Relaxed point defects in SrO3 (Aea2)

Each is one defect in a periodic cell, named by the atoms that it adds and removes. Nearby atoms may have rearranged, and its site needn't be the most stable one. Unless it was free, the lattice is the bulk crystal's, which may come from another functional.

Ag in place of one Sr atom (AgO48Sr15, charge -1), relaxed in r2SCAN:
64
Lattice="5.8624 6.5334 -5.9524 5.8624 -6.5334 -5.9524 -5.8624 6.5334 -5.9524" pbc="T T T"
Sr 5.863 3.281 -14.879
Sr 3.034 6.538 -14.937
O 5.176 5.574 -14.086
O 3.667 8.844 -14.15
O 5.852 3.262 -12.072
O 2.942 6.512 -12.043
Sr 2.869 3.237 -11.914
Sr 2.866 9.814 -11.906
O 2.247 0.854 -11.319
O 8.019 0.997 -11.169
O -0.644 2.302 -11.221
O 5.115 2.338 -11.214
O 0.7 4.245 -11.184
O 6.607 4.168 -11.209
O 3.632 5.558 -11.178
O 2.237 7.459 -11.179
O -0.696 8.824 -11.186
O 0.643 10.768 -11.223
O 5.861 -0.002 -9.093
O 2.925 3.235 -9.102
O 0 6.533 -9.1
O 2.882 9.833 -9.1
O 0.002 0.002 -9.004
Sr 2.83 -0.006 -8.989
Sr 5.862 -3.232 -8.937
Sr 5.865 3.228 -8.939
Sr 0.004 3.253 -8.925
Sr 2.992 6.539 -8.882
O 5.204 5.554 -8.287
O 3.637 8.9 -8.274
O 2.201 -2.311 -8.195
O 8.097 -2.287 -8.241
O 5.093 -0.902 -8.233
O 6.63 0.895 -8.232
O 3.633 2.287 -8.242
O 2.237 4.192 -8.239
O -0.716 5.593 -8.24
O 0.713 7.472 -8.238
O -2.233 8.875 -8.238
O 0.688 0.964 -8.133
O 5.852 -3.229 -6.113
O 2.915 0.018 -6.084
O 5.871 3.234 -6.116
O 0.014 3.27 -6.119
O -2.733 6.527 -6.133
O 2.739 6.542 -6.134
Sr 2.996 -3.288 -5.956
Sr 5.861 -0.001 -5.953
Sr 3 3.305 -5.959
Sr 0.004 0.001 -5.885
Sr 0 6.53 -5.95
O 3.626 5.688 -5.365
O -0.742 2.365 -5.256
O 0.753 4.193 -5.26
O 3.618 -0.931 -5.22
O 2.24 0.983 -5.22
O -2.156 5.532 -5.22
O 0.009 0.001 -3.182
O 2.977 -3.303 -3.146
O 2.933 3.291 -3.149
Sr 2.868 -0.002 -2.923
O 2.229 -2.365 -2.32
O 0.659 0.976 -2.309
Ag 0.002 0.001 -0.086

Ag in place of one Sr atom (AgO48Sr15, charge +1), loosely relaxed in r2SCAN:
64
Lattice="5.8624 6.5334 -5.9524 5.8624 -6.5334 -5.9524 -5.8624 6.5334 -5.9524" pbc="T T T"
Sr 5.877 3.288 -14.836
Sr 3.004 6.549 -14.845
O 5.165 5.581 -14.063
O 3.667 8.841 -14.126
O 5.828 3.233 -12.052
O 2.904 6.523 -12.051
Sr 5.861 -0.003 -11.896
Sr 2.913 3.255 -11.908
Sr 0.002 6.537 -11.874
Sr 2.905 9.821 -11.908
Ag 0.002 0.013 -11.677
O 2.027 0.784 -11.378
O 8.099 0.924 -11.18
O 5.118 2.303 -11.18
O 0.635 4.097 -11.222
O 6.582 4.154 -11.217
O 3.601 5.569 -11.198
O 2.23 7.486 -11.189
O -0.628 8.984 -11.221
O 0.651 10.965 -11.248
O 5.866 0.004 -9.069
O 2.922 3.245 -9.09
O 0.004 6.54 -9.071
O 2.869 9.85 -9.086
O 0.002 0.003 -8.972
Sr 5.852 -3.254 -8.931
Sr 2.874 0.007 -8.897
Sr -0.023 3.26 -8.884
Sr 5.881 3.268 -8.93
Sr 2.991 6.54 -8.914
O 3.608 8.901 -8.269
O 2.204 -2.291 -8.173
O 8.089 -2.31 -8.229
O 5.128 -0.914 -8.214
O 6.603 0.922 -8.213
O 3.641 2.318 -8.227
O 2.225 4.198 -8.241
O -0.72 5.611 -8.219
O 5.195 5.583 -8.219
O 0.725 7.47 -8.217
O -2.22 8.882 -8.243
O 0.699 0.963 -8.114
O 5.778 -3.365 -6.118
O 2.959 0.023 -6.096
O 0.04 3.312 -6.098
O 5.949 3.385 -6.117
O -2.89 6.53 -6.137
O 2.893 6.546 -6.133
Sr 2.96 3.299 -5.96
Sr 2.973 -3.277 -5.932
Sr -0.004 0.008 -5.862
O 3.845 5.763 -5.425
O 5.213 -4.411 -5.297
O -0.716 2.395 -5.261
O 3.636 -0.939 -5.234
O 2.272 0.984 -5.243
O 0.755 4.238 -5.227
O -2.232 5.62 -5.232
O 2.994 -3.303 -3.132
O 0.002 0.014 -3.108
O 2.94 3.295 -3.142
Sr 2.883 -0.009 -2.956
O 2.259 -2.351 -2.316
O 0.678 0.963 -2.253

Ag in place of one Sr atom (AgO48Sr15, charge -3), relaxed in r2SCAN:
64
Lattice="5.8624 6.5334 -5.9524 5.8624 -6.5334 -5.9524 -5.8624 6.5334 -5.9524" pbc="T T T"
Sr 3.125 6.553 -14.959
Sr 5.959 3.317 -14.712
O 5.241 5.613 -14.046
O 2.975 6.688 -12.195
O 5.822 3.233 -12.058
Sr 2.828 9.819 -11.929
O 0.046 9.859 -11.86
Sr 2.765 3.345 -11.848
O 0.498 4.421 -11.391
O 3.645 5.693 -11.366
O 2.299 0.887 -11.283
O 5.047 2.29 -11.255
O 2.093 7.464 -11.328
O 8.06 0.956 -11.201
O -0.609 2.335 -11.226
O 6.551 4.121 -11.163
O 0.735 10.884 -11.075
O -0.57 8.939 -10.898
O 2.688 3.753 -9.408
O 5.936 -0.015 -9.232
O -0.048 6.499 -9.068
O 2.888 9.826 -9.062
O 0.072 0.031 -8.973
Sr 0.158 3.349 -8.991
Sr 2.855 6.373 -9.024
Sr 2.987 0.168 -8.877
Sr 5.538 3.134 -8.856
Sr -2.996 6.491 -8.789
O 5.226 -0.978 -8.392
O 6.774 0.849 -8.406
O 8.098 -2.297 -8.274
O 7.954 4.085 -8.283
O 5.149 5.611 -8.335
O 3.569 8.796 -8.279
O -2.114 2.396 -8.245
O -0.75 5.559 -8.187
O 0.692 7.43 -8.218
O -2.202 8.884 -8.154
O 2.343 -2.253 -8.126
O 0.72 1.022 -8.112
O 2.237 4.227 -8.061
O 4.138 1.749 -7.574
O 5.722 -3.171 -6.213
Sr 5.547 0.277 -6.206
O 2.776 6.486 -6.156
O -0.019 3.232 -6.115
O -2.724 6.521 -6.102
Sr 3.114 3.185 -5.987
Sr 2.996 -3.315 -5.898
O 2.667 -0.132 -5.926
Sr 0.041 6.465 -5.927
Sr 0.049 0.026 -5.85
O 3.676 5.656 -5.377
O 0.778 4.102 -5.261
O -0.808 2.351 -5.246
O -2.143 5.531 -5.186
O 3.543 -0.979 -5.126
O 2.219 0.977 -5.076
O 2.975 -3.256 -3.164
O 0.074 0.014 -3.148
O 2.99 3.271 -3.122
Sr -0.012 3.231 -2.994
O 0.693 0.967 -2.21
Ag 0.018 0.005 -0.055

Ag in place of one Sr atom (AgO48Sr15, charge -2, atomic moments summing to 0.9 μB), loosely relaxed in r2SCAN:
64
Lattice="5.8624 6.5334 -5.9524 5.8624 -6.5334 -5.9524 -5.8624 6.5334 -5.9524" pbc="T T T"
O 5.809 6.439 -15
Sr 2.974 6.525 -14.921
Sr 5.898 3.251 -14.834
O 5.098 5.521 -14.094
O 3.682 8.828 -14.139
O 2.991 0.58 -12.327
Sr 2.804 3.082 -12.058
O 5.913 3.261 -12.039
O 2.957 6.505 -11.996
Sr 5.849 6.479 -11.888
Ag -0.016 0.034 -11.839
Sr 8.832 3.221 -11.837
Sr 0.129 6.548 -11.751
O 2.015 0.772 -11.327
O 7.942 0.89 -11.189
O -0.675 2.178 -11.205
O 5.12 2.372 -11.207
O 0.669 4.121 -11.203
O 3.583 5.459 -11.182
O -0.594 8.883 -11.173
O 0.665 10.874 -11.203
O 6.628 4.179 -11.144
O 2.388 7.507 -11.09
Sr 5.595 -2.957 -9.183
O 3.013 3.231 -9.158
Sr 2.961 -0.142 -9.078
O -0.013 6.483 -9.084
O 2.656 9.653 -8.976
O 5.899 0.06 -8.917
Sr 0.039 3.199 -8.91
Sr 5.887 3.239 -8.913
Sr 3.031 6.491 -8.827
O -2.246 8.976 -8.429
O 7.968 -2.298 -8.343
O 3.664 2.238 -8.306
O 2.288 4.144 -8.276
O -0.811 5.564 -8.274
O 0.706 0.843 -8.223
O 5.294 5.599 -8.168
O 0.691 7.391 -8.187
O 3.585 8.852 -8.198
O 2.193 -2.334 -8.098
O 6.711 0.99 -8.117
O 5.18 -0.778 -7.964
O 0.095 3.239 -6.269
O 2.727 6.503 -6.164
O 5.768 -3.322 -6.104
O 2.977 -0.017 -6.106
O 5.948 3.308 -6.095
Sr 3.065 3.211 -6.015
Sr -2.86 3.436 -5.893
Sr -0.254 6.394 -5.893
O -0.631 2.302 -5.419
O 0.897 4.131 -5.44
O 3.697 5.714 -5.426
O 2.221 0.932 -5.288
O 3.67 -0.924 -5.188
O -1.732 5.048 -4.652
O 2.957 3.456 -3.287
O -0.036 0.051 -3.184
O 2.984 -3.325 -3.135
Sr 2.751 0.074 -2.912
O 0.537 1.155 -2.448
O 2.261 -2.364 -2.313

Ag in place of one Sr atom (AgO48Sr15, atomic moments summing to 0.9 μB), loosely relaxed in r2SCAN:
64
Lattice="5.8624 6.5334 -5.9524 5.8624 -6.5334 -5.9524 -5.8624 6.5334 -5.9524" pbc="T T T"
Sr 5.872 3.276 -14.852
Sr 2.999 6.544 -14.87
O 5.168 5.578 -14.068
O 3.677 8.835 -14.125
O 5.823 3.239 -12.059
O 2.911 6.522 -12.046
Sr 5.862 0.004 -11.907
Sr 2.893 3.231 -11.909
Sr -0.002 6.538 -11.867
Sr 2.89 9.833 -11.897
Ag 0.002 0.01 -11.74
O 2.071 0.795 -11.349
O 8.079 0.941 -11.169
O -0.65 2.167 -11.239
O 5.11 2.308 -11.184
O 0.646 4.136 -11.211
O 6.584 4.155 -11.215
O 3.605 5.56 -11.194
O 2.24 7.485 -11.175
O -0.638 8.945 -11.211
O 0.656 10.916 -11.239
O 5.866 0.006 -9.06
O 2.919 3.252 -9.092
O 0.003 6.54 -9.089
O 2.864 9.859 -9.088
O 0.004 0.005 -8.979
Sr 5.861 -3.24 -8.925
Sr 2.875 0.007 -8.917
Sr -0.01 3.271 -8.9
Sr 5.867 3.251 -8.926
Sr 3.017 6.541 -8.892
O 3.612 8.914 -8.273
O 2.192 -2.288 -8.173
O 8.099 -2.304 -8.227
O 5.117 -0.908 -8.2
O 6.614 0.92 -8.199
O 3.633 2.315 -8.228
O 2.223 4.208 -8.237
O -0.731 5.615 -8.231
O 5.208 5.564 -8.22
O 0.737 7.466 -8.231
O -2.217 8.873 -8.237
O 0.701 0.966 -8.117
O 5.79 -3.328 -6.121
O 2.951 0.021 -6.092
O 0.043 3.308 -6.105
O 5.94 3.345 -6.121
O -2.842 6.542 -6.133
O 2.845 6.534 -6.13
Sr 2.98 3.316 -5.96
Sr 2.984 -3.284 -5.939
Sr 0.003 0.009 -5.859
O 3.799 5.751 -5.397
O -0.718 2.393 -5.261
O 3.627 -0.94 -5.222
O 2.265 0.99 -5.24
O 0.758 4.237 -5.231
O -2.211 5.606 -5.216
O 3 -3.316 -3.136
O 0.003 0.009 -3.125
O 2.944 3.289 -3.142
Sr 2.853 0.002 -2.941
O 2.257 -2.368 -2.32
O 0.66 0.984 -2.261

Sn in place of one O atom (O47SnSr16, charge -2), loosely relaxed in r2SCAN:
64
Lattice="5.8624 6.5334 -5.9524 5.8624 -6.5334 -5.9524 -5.8624 6.5334 -5.9524" pbc="T T T"
O 6.667 5.1 -16.418
Sr 5.877 3.3 -14.7
O 4.839 5.475 -13.953
O 3.408 8.944 -13.856
O 6.004 3.175 -12.081
Sr 2.654 3.343 -11.966
O 2.904 6.577 -12.03
Sr 0.065 6.699 -11.952
Sr 5.829 6.527 -11.905
Sr 2.424 10.002 -11.713
O 8.078 0.989 -11.33
O 0.25 3.934 -11.264
O 6.773 4.101 -11.252
O 5.083 2.404 -11.238
O 3.537 5.568 -11.18
O 2.245 0.991 -11.142
O 2.243 7.525 -11.14
O -0.554 8.864 -10.961
O -0.952 1.285 -10.17
O 5.801 6.461 -9.286
Sn 0.112 -0.083 -9.249
O 5.903 -0.141 -9.199
O 2.785 3.328 -9.196
O 0.006 6.492 -9.121
O 2.87 -3.196 -8.979
Sr 8.709 0.084 -9.026
Sr 5.96 3.313 -8.969
Sr -2.77 6.595 -9.007
Sr 3.246 0.047 -8.906
O 8.743 3.315 -8.914
Sr 2.847 6.504 -8.936
Sr -0.062 3.161 -8.776
O 3.701 2.479 -8.454
O 8.037 -2.299 -8.416
O 6.48 0.939 -8.42
O 5.095 5.606 -8.339
O 3.598 8.818 -8.263
O 5.313 -1.051 -8.226
O 2.148 4.211 -8.224
O -3.655 4.408 -8.191
O -0.667 5.542 -8.244
O 0.659 7.46 -8.25
O -2.272 8.895 -8.181
O 2.358 -2.269 -7.974
O 1.148 1.007 -8.013
O 5.95 -3.58 -6.454
O 5.787 2.754 -6.37
O -0.112 3.342 -6.172
O 3.025 6.654 -6.237
O 3.019 0.097 -6.134
O -2.988 6.56 -6.09
Sr 3.177 3.178 -6.044
Sr 0.024 6.528 -5.985
Sr 3.454 -3.321 -5.832
O 3.63 5.59 -5.446
O 3.763 -0.854 -5.315
O -0.908 2.453 -5.333
O 0.797 4.139 -5.337
O -2.18 5.64 -5.294
O 2.237 0.947 -5.239
O 2.987 3.286 -3.201
Sr 0.001 3.206 -3.08
O 0.767 0.865 -2.591
Sr -0.033 0.289 -0.332

Sn in place of one O atom (O47SnSr16), loosely relaxed in r2SCAN:
64
Lattice="5.8624 6.5334 -5.9524 5.8624 -6.5334 -5.9524 -5.8624 6.5334 -5.9524" pbc="T T T"
Sr 5.895 6.492 -17.779
Sr 5.781 3.432 -14.92
Sr 2.897 6.571 -14.805
O 8.125 4.008 -14.256
O 2.365 4.199 -14.183
O 3.688 8.892 -14.217
O 5.298 5.896 -14.113
O 2.953 6.398 -12.006
Sr 6.005 0.119 -11.853
Sr 2.942 3.032 -11.928
O 5.82 3.242 -11.927
Sr 0.038 6.477 -11.834
Sr 5.611 6.365 -11.591
O 0.883 4.11 -11.341
O 0.673 10.623 -11.312
O -0.641 2.301 -11.192
O 2.342 7.459 -11.212
O 8.221 1.033 -11.12
O 6.591 4.142 -11.079
O 3.429 5.382 -11.069
O 2.24 0.817 -10.97
O 5.133 2.298 -11.041
Sr -0.549 4.049 -9.298
O 0.498 -0.391 -9.204
O 8.617 3.137 -9.096
O 2.972 3.389 -9.085
Sr 3.267 -0.408 -8.964
O 5.973 -0.095 -9.041
O 5.759 6.43 -9.005
O 0.04 6.827 -8.989
Sr 2.908 6.611 -8.86
Sr 5.836 3.272 -8.833
O -2.211 8.779 -8.355
O 3.06 2.123 -8.333
O 2.084 4.245 -8.316
O 5.428 -1.119 -8.152
O 6.497 0.959 -8.189
Sn 0.827 1.478 -8.22
O 0.831 7.745 -8.174
O 5.048 5.534 -8.101
O -0.849 6.123 -8.07
O 1.873 0.253 -6.825
O 5.985 -3.393 -6.164
O 5.777 3.155 -6.178
O -0.014 3.335 -6.086
Sr 3.03 -3.128 -5.958
Sr -2.885 3.276 -5.995
Sr 2.871 3.329 -5.993
O -2.985 6.518 -6.046
O 2.972 6.564 -6.026
O 1.952 1.033 -5.551
O -2.093 5.581 -5.376
O -0.706 2.344 -5.259
O 5.04 2.286 -5.269
O 0.685 4.262 -5.197
O 3.638 5.59 -5.155
O 4.081 -1.255 -4.939
Sr 2.879 0.034 -3.38
O -2.741 3.157 -3.157
O 3.017 3.282 -3.208
Sr 0.196 3.139 -2.974
O 2.258 -2.284 -2.334
O 0.722 0.792 -2.259
O -2.006 2.294 -2.24

Na in place of one Sr atom (NaO48Sr15, charge -1), loosely relaxed in r2SCAN:
64
Lattice="5.8624 6.5334 -5.9524 5.8624 -6.5334 -5.9524 -5.8624 6.5334 -5.9524" pbc="T T T"
Sr 5.865 3.284 -14.882
Sr 3.005 6.533 -14.934
O 3.66 8.838 -14.152
O 5.173 5.583 -14.106
O 5.859 3.26 -12.069
O 2.944 6.511 -12.049
Sr 2.861 3.211 -11.908
Sr 2.876 9.828 -11.909
O 2.202 0.856 -11.294
O 8.035 0.977 -11.182
O -0.658 2.268 -11.222
O 5.121 2.334 -11.213
O 0.685 4.223 -11.203
O 6.606 4.176 -11.21
O 3.633 5.553 -11.186
O 2.241 7.462 -11.188
O -0.683 8.847 -11.202
O 0.653 10.799 -11.222
O 5.865 -0.003 -9.092
O 2.924 3.242 -9.098
O 0.003 6.534 -9.106
O 2.887 9.828 -9.102
O 0.002 0.002 -9.027
Sr 2.862 -0.001 -8.979
Sr 5.864 -3.24 -8.928
Sr 5.866 3.247 -8.94
Sr -0.008 3.254 -8.941
Sr 2.987 6.526 -8.89
O 3.63 8.889 -8.271
O 2.207 -2.313 -8.199
O 8.097 -2.297 -8.237
O 5.11 -0.915 -8.234
O 6.62 0.909 -8.233
O 0.688 0.956 -8.152
O 3.636 2.299 -8.237
O 2.225 4.194 -8.238
O -0.715 5.595 -8.247
O 5.193 5.568 -8.235
O 0.719 7.473 -8.246
O -2.22 8.875 -8.237
O 5.854 -3.28 -6.115
O 2.913 0.019 -6.094
O 0.007 3.273 -6.119
O 5.867 3.283 -6.12
O -2.823 6.51 -6.134
O 2.828 6.556 -6.139
Sr 5.853 -0.013 -5.96
Sr 2.995 3.313 -5.952
Sr -0.006 6.531 -5.952
Sr 2.999 -3.281 -5.942
Sr 0.011 -0.002 -5.882
O -0.739 2.358 -5.258
O 0.746 4.197 -5.262
O 3.664 5.687 -5.333
O 3.618 -0.93 -5.232
O 2.235 0.985 -5.231
O -2.167 5.547 -5.236
O 2.971 -3.301 -3.14
O 0.007 0.002 -3.14
O 2.94 3.289 -3.147
Sr 2.875 0.001 -2.944
O 2.233 -2.354 -2.315
O 0.669 0.971 -2.273
Na 0 0.004 -0.067

Li in place of one Sr atom (LiO48Sr15, charge -1), relaxed in r2SCAN:
64
Lattice="5.8624 6.5334 -5.9524 5.8624 -6.5334 -5.9524 -5.8624 6.5334 -5.9524" pbc="T T T"
Sr 5.881 3.29 -14.887
Sr 3.052 6.528 -14.945
O 5.186 5.572 -14.072
O 3.664 8.833 -14.135
O 5.843 3.242 -12.065
O 2.951 6.494 -12.047
Sr 2.825 3.17 -11.907
Sr 2.842 9.842 -11.899
O 2.045 0.782 -11.338
O 8.046 0.949 -11.192
O -0.618 2.172 -11.248
O 5.102 2.321 -11.202
O 6.612 4.142 -11.21
O 0.638 4.19 -11.215
O 3.623 5.523 -11.182
O 2.251 7.451 -11.187
O -0.646 8.862 -11.213
O 0.628 10.862 -11.235
O 5.861 -0.008 -9.098
O 2.925 3.236 -9.1
O -0.003 6.528 -9.114
O 2.876 9.848 -9.099
O 0.003 0 -8.991
Sr 2.812 0.001 -8.995
Sr 5.864 -3.247 -8.928
Sr -0.011 3.239 -8.934
Sr 5.867 3.237 -8.928
Sr 3.012 6.528 -8.885
O -0.735 5.599 -8.256
O 0.724 7.458 -8.253
O 3.628 8.899 -8.29
O 2.208 -2.306 -8.175
O 8.097 -2.292 -8.233
O 5.088 -0.906 -8.24
O 6.635 0.888 -8.239
O 3.633 2.294 -8.235
O 2.221 4.188 -8.244
O 5.213 5.552 -8.202
O -2.219 8.879 -8.24
O 0.678 0.964 -8.117
O -2.884 6.512 -6.155
O 2.885 6.569 -6.159
O 5.836 -3.33 -6.133
O 2.901 0.036 -6.087
O 0.02 3.289 -6.114
O 5.885 3.317 -6.13
Sr 5.86 -0.003 -5.954
Sr 3.054 3.381 -5.954
Sr -0.001 6.529 -5.968
Sr 3.025 -3.318 -5.945
Sr 0.006 -0.002 -5.866
O 3.827 5.779 -5.386
O -0.743 2.385 -5.257
O 0.766 4.206 -5.252
O 3.599 -0.921 -5.226
O 2.25 1.022 -5.223
O -2.19 5.587 -5.244
O 2.989 -3.318 -3.147
O 0.01 0.008 -3.092
O 2.928 3.287 -3.146
Sr 2.842 0.012 -2.924
O 2.244 -2.365 -2.339
O 0.641 0.968 -2.186
Li 0.018 0.096 -0.126

Li in place of one Sr atom (LiO48Sr15, atomic moments summing to 0.9 μB), loosely relaxed in r2SCAN:
64
Lattice="5.8624 6.5334 -5.9524 5.8624 -6.5334 -5.9524 -5.8624 6.5334 -5.9524" pbc="T T T"
Sr 5.874 3.285 -14.891
Sr 3.029 6.529 -14.923
O 5.858 6.527 -14.948
O 5.173 5.569 -14.089
O 3.657 8.835 -14.146
O 5.843 3.251 -12.061
O 2.942 6.502 -12.049
Sr 2.847 3.202 -11.906
Sr 2.87 9.833 -11.901
Sr 5.859 6.521 -11.827
O 2.055 0.813 -11.339
O -0.605 2.159 -11.267
O 8.052 0.952 -11.204
O 5.107 2.33 -11.203
O 6.613 4.146 -11.211
O 0.634 4.18 -11.22
O 3.614 5.539 -11.184
O 2.242 7.458 -11.198
O -0.669 8.859 -11.215
O 0.64 10.824 -11.23
O 5.859 -0.002 -9.107
O 2.916 3.24 -9.097
O -0.003 6.526 -9.101
O 2.885 9.827 -9.088
Sr 2.818 -0.006 -8.99
Sr 5.86 -3.246 -8.931
Sr -0.013 3.237 -8.946
Sr 5.862 3.244 -8.926
Sr 2.972 6.526 -8.901
O 5.094 -0.905 -8.259
O 6.619 0.898 -8.253
O -0.723 5.59 -8.251
O 3.626 8.879 -8.273
O 2.215 -2.316 -8.184
O 8.09 -2.298 -8.235
O 3.624 2.295 -8.241
O 2.215 4.186 -8.239
O 5.189 5.58 -8.212
O 0.711 7.46 -8.243
O -2.225 8.883 -8.243
O 0.673 0.955 -8.131
O -2.907 6.518 -6.158
Li 6.023 -6.232 -6.122
O 5.838 -3.331 -6.143
O 2.894 0.023 -6.09
O 0.011 3.28 -6.11
O 5.88 3.304 -6.115
O 2.885 6.556 -6.131
Sr 5.858 -0.008 -5.962
Sr 2.997 3.312 -5.958
Sr -0.029 6.533 -5.965
Sr 3.035 -3.291 -5.946
O 3.729 5.713 -5.356
O -0.734 2.369 -5.254
O 0.741 4.211 -5.258
O -2.22 5.599 -5.255
O 3.611 -0.92 -5.24
O 2.232 0.992 -5.226
O 2.984 -3.314 -3.151
O 0.015 0.021 -3.068
O 2.922 3.286 -3.145
Sr 2.876 0.008 -2.937
O 2.247 -2.366 -2.336
O 0.664 0.961 -2.166

As in place of one O atom (AsO47Sr16, charge -1), loosely relaxed in r2SCAN:
64
Lattice="5.8624 6.5334 -5.9524 5.8624 -6.5334 -5.9524 -5.8624 6.5334 -5.9524" pbc="T T T"
O 6.699 5.423 -16.017
As 5.859 6.528 -15.04
Sr 5.894 3.311 -14.741
O 4.858 5.613 -14.023
O 3.509 8.873 -13.921
O 5.929 3.237 -12.121
O 2.907 6.458 -12.075
Sr 2.644 3.312 -11.974
Sr 0.003 6.537 -11.904
Sr 2.509 9.852 -11.829
O 2.312 0.94 -11.319
O 8.062 1.024 -11.316
O 5.067 2.399 -11.286
O 6.736 4.115 -11.274
O 0.27 3.976 -11.197
O 3.604 5.524 -11.191
O 2.203 7.417 -11.23
O -0.306 9.04 -11.173
O -0.848 1.118 -10.039
O 2.824 3.24 -9.173
O 5.853 6.525 -9.244
O 5.862 -0.009 -9.131
O 0.003 6.531 -9.15
Sr 3.126 -0.076 -9.02
Sr 8.607 0.082 -9.02
O 8.826 3.222 -8.997
Sr 5.865 3.321 -8.998
Sr 2.846 6.493 -8.967
Sr -2.836 6.58 -8.972
O 2.875 9.855 -9.006
Sr -0.035 3.221 -8.783
O 8.076 -2.306 -8.407
O 3.648 2.315 -8.411
O 5.103 5.63 -8.374
O 5.277 -1.015 -8.253
O 6.442 1.004 -8.257
O -0.673 5.58 -8.277
O 0.675 7.484 -8.278
O 3.609 8.795 -8.314
O 2.213 4.172 -8.223
O -2.218 8.901 -8.215
O 1.005 0.908 -8.074
O 2.341 -2.328 -7.973
O 5.878 -3.526 -6.383
O 5.854 3.45 -6.368
O -0.064 3.298 -6.172
O -3.005 6.416 -6.2
O 3.014 6.669 -6.205
O 2.951 0.078 -6.127
Sr 3.228 3.233 -6.025
Sr 0.003 6.537 -6.003
Sr 3.358 -3.307 -5.884
Sr 0.002 -0.003 -5.868
O -2.194 5.521 -5.365
O 3.567 5.61 -5.381
O 3.663 -0.877 -5.283
O -0.869 2.418 -5.326
O 0.798 4.139 -5.339
O 2.259 1.014 -5.241
O 3.03 3.296 -3.215
Sr 0.006 3.215 -3.059
O 0.757 0.902 -2.456
O 2.25 -2.241 -2.346
Sr -0.001 0.051 -0.233

As in place of one O atom (AsO47Sr16, charge +1, atomic moments summing to 1.7 μB), loosely relaxed in r2SCAN:
64
Lattice="5.8624 6.5334 -5.9524 5.8624 -6.5334 -5.9524 -5.8624 6.5334 -5.9524" pbc="T T T"
Sr 5.978 3.47 -15.005
O 3.578 8.825 -14.128
O 4.999 5.572 -14.015
O 2.824 0.403 -12.108
O 5.936 3.243 -12.052
O 2.888 6.619 -12.083
Sr 2.997 3.311 -11.951
Sr 5.967 0.155 -11.929
Sr 5.858 6.499 -11.868
Sr 0.063 6.58 -11.895
O 0.586 10.485 -11.579
O 3.513 -0.52 -11.38
O 8.201 0.924 -11.193
O -0.48 2.245 -11.228
O 0.763 4.228 -11.231
O 6.693 4.171 -11.235
O 3.541 5.646 -11.221
O 2.247 7.611 -11.225
O 5.174 2.383 -11.145
O 1.075 -0.656 -9.982
O 2.894 3.3 -9.167
O 5.83 6.54 -9.22
O 5.848 -0.054 -9.108
As -0.105 0.251 -9.077
O 0.066 6.627 -9.085
Sr 2.847 6.565 -8.972
Sr 8.607 -0.098 -8.896
Sr 6 3.335 -8.933
Sr -0.056 3.36 -8.908
Sr -2.788 6.634 -8.933
Sr 3.081 0.037 -8.789
O 5.076 5.597 -8.407
O 6.458 0.967 -8.273
O 3.706 2.448 -8.346
O 2.195 4.222 -8.302
O 0.706 7.638 -8.259
O -2.071 8.963 -8.265
O 8.03 -2.423 -8.241
O 5.252 -1.026 -8.202
O -3.5 4.303 -8.239
O -0.594 5.683 -8.187
O 3.684 8.793 -8.22
O 2.391 -2.334 -8.093
O 0.909 1.171 -7.984
O 5.677 2.934 -6.264
Sr 5.85 6.391 -6.179
O 6.005 -3.289 -6.142
O 3.002 -0.048 -6.085
O -0.071 3.414 -6.121
O 2.993 6.497 -6.121
Sr 2.759 3.192 -6.032
Sr 3.093 -3.297 -5.908
Sr -2.832 3.385 -5.949
O -0.651 2.36 -5.303
O 3.631 5.493 -5.292
O 3.751 -0.958 -5.23
O 2.257 0.853 -5.23
O 4.949 2.243 -5.23
O 0.617 4.339 -5.222
O 2.964 3.261 -3.158
O 2.992 -3.253 -3.12
O -2.836 3.292 -3.068
Sr -0.007 3.19 -2.994
O 0.747 0.871 -2.393

As in place of one O atom (AsO47Sr16, atomic moments summing to 0.6 μB), relaxed in r2SCAN:
64
Lattice="5.8624 6.5334 -5.9524 5.8624 -6.5334 -5.9524 -5.8624 6.5334 -5.9524" pbc="T T T"
Sr 5.868 3.278 -14.858
O 3.592 8.824 -14.16
O 4.966 5.498 -13.995
O 5.888 3.207 -12.068
O 2.889 6.556 -12.052
Sr 2.96 3.296 -11.924
Sr 0 6.535 -11.87
Sr 2.904 9.825 -11.892
O 8.072 0.928 -11.189
O 2.225 0.951 -11.234
O -0.666 2.294 -11.219
O 5.158 2.307 -11.177
O 0.712 4.2 -11.207
O 6.588 4.184 -11.24
O 3.592 5.622 -11.181
O 2.197 7.513 -11.19
O 0.664 10.774 -11.22
As 0.001 0.001 -9.132
O 5.862 0.001 -9.059
O 2.919 3.295 -9.101
O 8.785 3.254 -9.075
O 0 6.534 -9.09
Sr 5.916 3.312 -8.956
Sr 8.613 -0.07 -8.899
Sr 3.11 0.072 -8.9
Sr -0.008 3.257 -8.906
Sr -2.863 6.541 -8.94
Sr 2.863 6.529 -8.94
O 5.117 5.614 -8.353
O 8.012 -2.414 -8.252
O 3.713 2.415 -8.252
O 2.272 -2.289 -8.209
O 5.237 -0.991 -8.191
O 6.486 0.994 -8.191
O -3.602 4.241 -8.217
O 2.204 4.22 -8.227
O -0.675 5.573 -8.227
O 0.674 7.496 -8.227
O -2.204 8.849 -8.227
O 3.604 8.827 -8.217
O 0.897 1.038 -8.042
O 5.858 -3.252 -6.13
O 2.971 -0.024 -6.1
O -0.026 3.328 -6.115
O 5.865 3.253 -6.13
O -2.925 6.527 -6.118
O 2.922 6.537 -6.118
Sr 2.901 3.24 -5.97
Sr 0.001 6.535 -5.964
Sr 2.957 -3.29 -5.94
Sr -0.001 0.001 -5.892
O 5.147 2.335 -5.254
O -0.726 2.352 -5.287
O 3.638 5.583 -5.281
O 3.668 -0.977 -5.239
O 2.271 0.913 -5.229
O 0.703 4.229 -5.224
O -2.208 5.606 -5.237
O -0.001 0.001 -3.251
O 2.94 3.237 -3.149
O -2.926 3.277 -3.123
Sr -0.052 3.224 -3.003
O 0.745 0.922 -2.401
Sr -0.001 0.001 -0.196
